Relaxed structures from a DFT study of Ru(PF2)(PF3)2 adsorbed on Ru(0001)

They can include metastable forms and reference structures, such as a clean host or a free molecule. Learned potentials proposed many of the starting structures, and made any amorphous part.

A slab (F8P3Ru101), relaxed in rev-vdW-DF2 with the first 50 atoms held:
112
Lattice="13.5531 0 0 -6.7765 11.7373 0 0 0 25" pbc="T T F"
Ru 0 1.565 6
Ru 2.711 1.565 6
Ru 5.421 1.565 6
Ru 8.132 1.565 6
Ru 10.842 1.565 6
Ru -1.355 3.912 6
Ru 1.355 3.912 6
Ru 4.066 3.912 6
Ru 6.777 3.912 6
Ru 9.487 3.912 6
Ru -2.711 6.26 6
Ru 0 6.26 6
Ru 2.711 6.26 6
Ru 5.421 6.26 6
Ru 8.132 6.26 6
Ru -4.066 8.607 6
Ru -1.355 8.607 6
Ru 1.355 8.607 6
Ru 4.066 8.607 6
Ru 6.776 8.607 6
Ru -5.421 10.955 6
Ru -2.711 10.955 6
Ru 0 10.955 6
Ru 2.711 10.955 6
Ru 5.421 10.955 6
Ru 1.355 0.782 8.138
Ru 4.066 0.782 8.138
Ru 6.777 0.782 8.138
Ru 9.487 0.782 8.138
Ru 12.198 0.782 8.138
Ru 0 3.13 8.138
Ru 2.711 3.13 8.138
Ru 5.421 3.13 8.138
Ru 8.132 3.13 8.138
Ru 10.843 3.13 8.138
Ru -1.355 5.477 8.138
Ru 1.355 5.477 8.138
Ru 4.066 5.477 8.138
Ru 6.777 5.477 8.138
Ru 9.487 5.477 8.138
Ru -2.711 7.825 8.138
Ru 0 7.825 8.138
Ru 2.711 7.825 8.138
Ru 5.421 7.825 8.138
Ru 8.132 7.825 8.138
Ru -4.066 10.172 8.138
Ru -1.355 10.172 8.138
Ru 1.355 10.172 8.138
Ru 4.066 10.172 8.138
Ru 6.777 10.172 8.138
Ru -0.003 1.564 10.273
Ru 2.716 1.558 10.252
Ru 5.423 1.569 10.281
Ru 8.129 1.566 10.271
Ru 10.845 1.564 10.277
Ru -1.359 3.914 10.277
Ru 1.349 3.92 10.274
Ru 4.051 3.921 10.267
Ru 6.774 3.909 10.281
Ru 9.488 3.91 10.284
Ru -2.71 6.258 10.278
Ru -0.004 6.262 10.279
Ru 2.7 6.262 10.274
Ru 5.43 6.258 10.252
Ru 8.135 6.262 10.279
Ru -4.065 8.607 10.278
Ru -1.353 8.608 10.278
Ru 1.352 8.61 10.277
Ru 4.066 8.611 10.273
Ru 6.778 8.613 10.274
Ru -5.425 10.951 10.274
Ru -2.71 10.951 10.279
Ru 0.002 10.955 10.284
Ru 2.712 10.953 10.277
Ru 5.422 10.955 10.279
Ru 1.362 0.782 12.333
Ru 4.061 0.752 12.335
Ru 6.794 0.755 12.343
Ru 9.49 0.781 12.342
Ru 12.198 0.782 12.342
Ru -0.002 3.126 12.343
Ru 2.623 3.082 12.344
Ru 8.165 3.128 12.343
Ru 10.839 3.125 12.344
Ru -1.349 5.474 12.343
Ru 6.801 5.497 12.335
Ru 9.491 5.478 12.342
Ru 4.064 5.577 12.344
Ru -2.708 7.823 12.342
Ru 0.006 7.821 12.343
Ru 2.713 7.829 12.343
Ru 5.424 7.819 12.333
Ru 8.131 7.828 12.339
Ru -4.069 10.172 12.339
Ru -1.354 10.169 12.342
Ru 1.357 10.178 12.344
Ru 4.067 10.172 12.342
Ru 6.777 10.172 12.344
Ru 5.46 3.108 12.438
Ru 1.368 5.47 12.366
Ru 3.662 4.145 14.463
P 5.545 3.062 14.704
F 5.601 1.669 15.489
F 6.777 3.714 15.487
F 2.277 1.404 15.681
F 5.335 6.72 15.681
P 2.354 2.981 15.811
F 0.798 3.271 15.825
P 4.01 5.862 15.81
F 2.978 7.062 15.822
F 2.584 3.031 17.372
F 4.08 5.639 17.372

A slab (F8P3Ru101), relaxed in rev-vdW-DF2 with the first 50 atoms held:
112
Lattice="13.5531 0 0 -6.7765 11.7373 0 0 0 25" pbc="T T F"
Ru 0 1.565 6
Ru 2.711 1.565 6
Ru 5.421 1.565 6
Ru 8.132 1.565 6
Ru 10.842 1.565 6
Ru -1.355 3.912 6
Ru 1.355 3.912 6
Ru 4.066 3.912 6
Ru 6.777 3.912 6
Ru 9.487 3.912 6
Ru -2.711 6.26 6
Ru 0 6.26 6
Ru 2.711 6.26 6
Ru 5.421 6.26 6
Ru 8.132 6.26 6
Ru -4.066 8.607 6
Ru -1.355 8.607 6
Ru 1.355 8.607 6
Ru 4.066 8.607 6
Ru 6.776 8.607 6
Ru -5.421 10.955 6
Ru -2.711 10.955 6
Ru 0 10.955 6
Ru 2.711 10.955 6
Ru 5.421 10.955 6
Ru 1.355 0.782 8.138
Ru 4.066 0.782 8.138
Ru 6.777 0.782 8.138
Ru 9.487 0.782 8.138
Ru 12.198 0.782 8.138
Ru 0 3.13 8.138
Ru 2.711 3.13 8.138
Ru 5.421 3.13 8.138
Ru 8.132 3.13 8.138
Ru 10.843 3.13 8.138
Ru -1.355 5.477 8.138
Ru 1.355 5.477 8.138
Ru 4.066 5.477 8.138
Ru 6.777 5.477 8.138
Ru 9.487 5.477 8.138
Ru -2.711 7.825 8.138
Ru 0 7.825 8.138
Ru 2.711 7.825 8.138
Ru 5.421 7.825 8.138
Ru 8.132 7.825 8.138
Ru -4.066 10.172 8.138
Ru -1.355 10.172 8.138
Ru 1.355 10.172 8.138
Ru 4.066 10.172 8.138
Ru 6.777 10.172 8.138
Ru 2.71 10.933 10.241
Ru -0.003 1.566 10.285
Ru 2.708 1.566 10.278
Ru 5.415 1.569 10.278
Ru 8.122 1.58 10.27
Ru 10.844 1.559 10.257
Ru -1.349 3.917 10.26
Ru 1.363 3.919 10.28
Ru 4.067 3.912 10.281
Ru 6.775 3.918 10.284
Ru 9.482 3.916 10.272
Ru -2.711 6.265 10.275
Ru 0.001 6.263 10.276
Ru 2.708 6.26 10.282
Ru 5.426 6.26 10.283
Ru 8.13 6.261 10.281
Ru -4.064 8.609 10.276
Ru -1.359 8.608 10.278
Ru 1.355 8.604 10.274
Ru 4.067 8.6 10.258
Ru 6.772 8.61 10.279
Ru -5.421 10.958 10.28
Ru -2.713 10.956 10.276
Ru -0.004 10.954 10.275
Ru 5.42 10.956 10.28
Ru 1.357 0.781 12.341
Ru 4.059 0.781 12.344
Ru 6.759 0.782 12.336
Ru 9.394 0.752 12.321
Ru 0.015 3.144 12.347
Ru 2.72 3.131 12.341
Ru 5.423 3.132 12.345
Ru 10.856 3.191 12.333
Ru -1.355 5.479 12.336
Ru 1.359 5.493 12.343
Ru 4.069 5.479 12.342
Ru 6.776 5.485 12.349
Ru 9.485 5.484 12.345
Ru -2.711 7.827 12.343
Ru -0.002 7.824 12.344
Ru 2.703 7.826 12.339
Ru 5.427 7.825 12.341
Ru 8.133 7.832 12.343
Ru -4.067 10.174 12.341
Ru -1.354 10.173 12.34
Ru 1.341 10.17 12.332
Ru 6.796 10.172 12.345
Ru 12.215 0.806 12.374
Ru 8.172 3.121 12.374
Ru 4.074 10.193 12.407
Ru 10.453 1.789 14.43
P 4.067 11.284 14.467
F -0.075 2.765 15.338
F 3.024 10.524 15.449
F 5.364 10.896 15.352
F 7.528 0.916 15.691
P 11.96 2.631 15.807
P 8.834 1.772 15.932
F 8.134 3.144 16.277
F -1.759 4.106 16.356
F 12.253 1.926 17.188
F 9.122 1.291 17.403

A slab (F8P3Ru101), relaxed in rev-vdW-DF2 with the first 50 atoms held:
112
Lattice="13.5531 0 0 -6.7765 11.7373 0 0 0 25" pbc="T T F"
Ru 0 1.565 6
Ru 2.711 1.565 6
Ru 5.421 1.565 6
Ru 8.132 1.565 6
Ru 10.842 1.565 6
Ru -1.355 3.912 6
Ru 1.355 3.912 6
Ru 4.066 3.912 6
Ru 6.777 3.912 6
Ru 9.487 3.912 6
Ru -2.711 6.26 6
Ru 0 6.26 6
Ru 2.711 6.26 6
Ru 5.421 6.26 6
Ru 8.132 6.26 6
Ru -4.066 8.607 6
Ru -1.355 8.607 6
Ru 1.355 8.607 6
Ru 4.066 8.607 6
Ru 6.776 8.607 6
Ru -5.421 10.955 6
Ru -2.711 10.955 6
Ru 0 10.955 6
Ru 2.711 10.955 6
Ru 5.421 10.955 6
Ru 1.355 0.782 8.138
Ru 4.066 0.782 8.138
Ru 6.777 0.782 8.138
Ru 9.487 0.782 8.138
Ru 12.198 0.782 8.138
Ru 0 3.13 8.138
Ru 2.711 3.13 8.138
Ru 5.421 3.13 8.138
Ru 8.132 3.13 8.138
Ru 10.843 3.13 8.138
Ru -1.355 5.477 8.138
Ru 1.355 5.477 8.138
Ru 4.066 5.477 8.138
Ru 6.777 5.477 8.138
Ru 9.487 5.477 8.138
Ru -2.711 7.825 8.138
Ru 0 7.825 8.138
Ru 2.711 7.825 8.138
Ru 5.421 7.825 8.138
Ru 8.132 7.825 8.138
Ru -4.066 10.172 8.138
Ru -1.355 10.172 8.138
Ru 1.355 10.172 8.138
Ru 4.066 10.172 8.138
Ru 6.777 10.172 8.138
Ru -0.02 6.273 10.241
Ru -0.001 1.561 10.279
Ru 2.714 1.564 10.283
Ru 5.42 1.564 10.282
Ru 8.132 1.568 10.276
Ru 10.842 1.564 10.276
Ru -1.36 3.912 10.275
Ru 1.361 3.899 10.271
Ru 4.066 3.91 10.272
Ru 6.78 3.912 10.275
Ru 9.485 3.911 10.277
Ru -2.716 6.264 10.273
Ru 2.705 6.267 10.257
Ru 5.428 6.264 10.26
Ru 8.134 6.261 10.277
Ru -4.067 8.606 10.282
Ru -1.364 8.615 10.259
Ru 1.354 8.607 10.28
Ru 4.066 8.606 10.284
Ru 6.784 8.613 10.28
Ru -5.423 10.957 10.282
Ru -2.71 10.96 10.283
Ru -0.001 10.953 10.278
Ru 2.711 10.956 10.28
Ru 5.42 10.955 10.278
Ru 1.358 0.785 12.344
Ru 4.073 0.778 12.348
Ru 6.782 0.782 12.343
Ru 9.488 0.781 12.341
Ru 12.193 0.779 12.342
Ru -0.009 3.118 12.339
Ru 5.425 3.127 12.346
Ru 8.134 3.129 12.343
Ru 10.842 3.132 12.339
Ru 1.282 5.417 12.32
Ru -1.366 5.467 12.33
Ru 4.127 5.459 12.333
Ru 6.777 5.477 12.337
Ru 9.485 5.477 12.344
Ru -2.715 7.82 12.339
Ru 5.441 7.83 12.346
Ru 8.147 7.821 12.343
Ru -4.065 10.175 12.342
Ru -1.354 10.178 12.341
Ru 1.363 10.189 12.344
Ru 4.064 10.174 12.341
Ru 6.781 10.18 12.341
Ru 2.722 3.172 12.375
Ru 0.022 7.82 12.407
Ru 2.739 7.83 12.373
Ru 2.711 5.81 14.429
P 0.96 7.264 14.469
F 5.062 7.948 15.341
F -0.22 6.737 15.447
F 1.268 8.58 15.358
F 0.503 3.701 15.689
P 4.189 6.697 15.809
P 1.893 4.413 15.931
F 2.738 3.126 16.278
F 5.386 5.82 16.359
F 3.721 7.301 17.188
F 1.616 4.903 17.402

A slab (F8P3Ru101), relaxed in rev-vdW-DF2 with the first 50 atoms held:
112
Lattice="13.5531 0 0 -6.7765 11.7373 0 0 0 25" pbc="T T F"
Ru 0 1.565 6
Ru 2.711 1.565 6
Ru 5.421 1.565 6
Ru 8.132 1.565 6
Ru 10.842 1.565 6
Ru -1.355 3.912 6
Ru 1.355 3.912 6
Ru 4.066 3.912 6
Ru 6.777 3.912 6
Ru 9.487 3.912 6
Ru -2.711 6.26 6
Ru 0 6.26 6
Ru 2.711 6.26 6
Ru 5.421 6.26 6
Ru 8.132 6.26 6
Ru -4.066 8.607 6
Ru -1.355 8.607 6
Ru 1.355 8.607 6
Ru 4.066 8.607 6
Ru 6.776 8.607 6
Ru -5.421 10.955 6
Ru -2.711 10.955 6
Ru 0 10.955 6
Ru 2.711 10.955 6
Ru 5.421 10.955 6
Ru 1.355 0.782 8.138
Ru 4.066 0.782 8.138
Ru 6.777 0.782 8.138
Ru 9.487 0.782 8.138
Ru 12.198 0.782 8.138
Ru 0 3.13 8.138
Ru 2.711 3.13 8.138
Ru 5.421 3.13 8.138
Ru 8.132 3.13 8.138
Ru 10.843 3.13 8.138
Ru -1.355 5.477 8.138
Ru 1.355 5.477 8.138
Ru 4.066 5.477 8.138
Ru 6.777 5.477 8.138
Ru 9.487 5.477 8.138
Ru -2.711 7.825 8.138
Ru 0 7.825 8.138
Ru 2.711 7.825 8.138
Ru 5.421 7.825 8.138
Ru 8.132 7.825 8.138
Ru -4.066 10.172 8.138
Ru -1.355 10.172 8.138
Ru 1.355 10.172 8.138
Ru 4.066 10.172 8.138
Ru 6.777 10.172 8.138
Ru -0.003 1.561 10.281
Ru 2.711 1.563 10.284
Ru 5.418 1.567 10.277
Ru 8.125 1.573 10.274
Ru 10.828 1.574 10.267
Ru -1.347 3.911 10.252
Ru 1.359 3.914 10.279
Ru 4.067 3.911 10.278
Ru 6.773 3.915 10.279
Ru 9.477 3.914 10.274
Ru -2.711 6.263 10.273
Ru 0.002 6.265 10.274
Ru 2.712 6.259 10.278
Ru 5.423 6.26 10.278
Ru 8.129 6.262 10.277
Ru -4.064 8.606 10.277
Ru -1.355 8.607 10.279
Ru 1.352 8.603 10.274
Ru 4.066 8.604 10.28
Ru 6.779 8.608 10.284
Ru 2.716 10.948 10.252
Ru -5.424 10.956 10.271
Ru -2.709 10.954 10.277
Ru -0.003 10.954 10.273
Ru 5.423 10.959 10.281
Ru 9.399 0.734 12.344
Ru 1.388 0.781 12.343
Ru 4.062 0.778 12.344
Ru 6.774 0.779 12.343
Ru 0.024 3.149 12.335
Ru 2.714 3.13 12.342
Ru 5.428 3.127 12.343
Ru 10.841 3.23 12.344
Ru -1.352 5.472 12.333
Ru 1.355 5.48 12.339
Ru 4.069 5.476 12.342
Ru 6.782 5.473 12.343
Ru 9.489 5.481 12.343
Ru -2.71 7.825 12.342
Ru 0.001 7.825 12.344
Ru 2.708 7.824 12.339
Ru 5.423 7.822 12.342
Ru 8.134 7.83 12.344
Ru 4.061 10.142 12.335
Ru 6.794 10.145 12.343
Ru -4.063 10.171 12.342
Ru -1.355 10.172 12.342
Ru 1.362 10.172 12.333
Ru 12.236 0.76 12.439
Ru 8.144 3.123 12.366
Ru 10.437 1.801 14.462
P 12.317 0.713 14.704
F -0.003 1.361 15.49
F 5.592 11.057 15.489
F -1.436 4.373 15.677
F 2.265 10.804 15.684
P 9.124 0.644 15.812
F 7.569 0.939 15.824
P 10.789 3.519 15.807
F 9.761 4.722 15.817
F 9.353 0.695 17.373
F 10.859 3.298 17.369
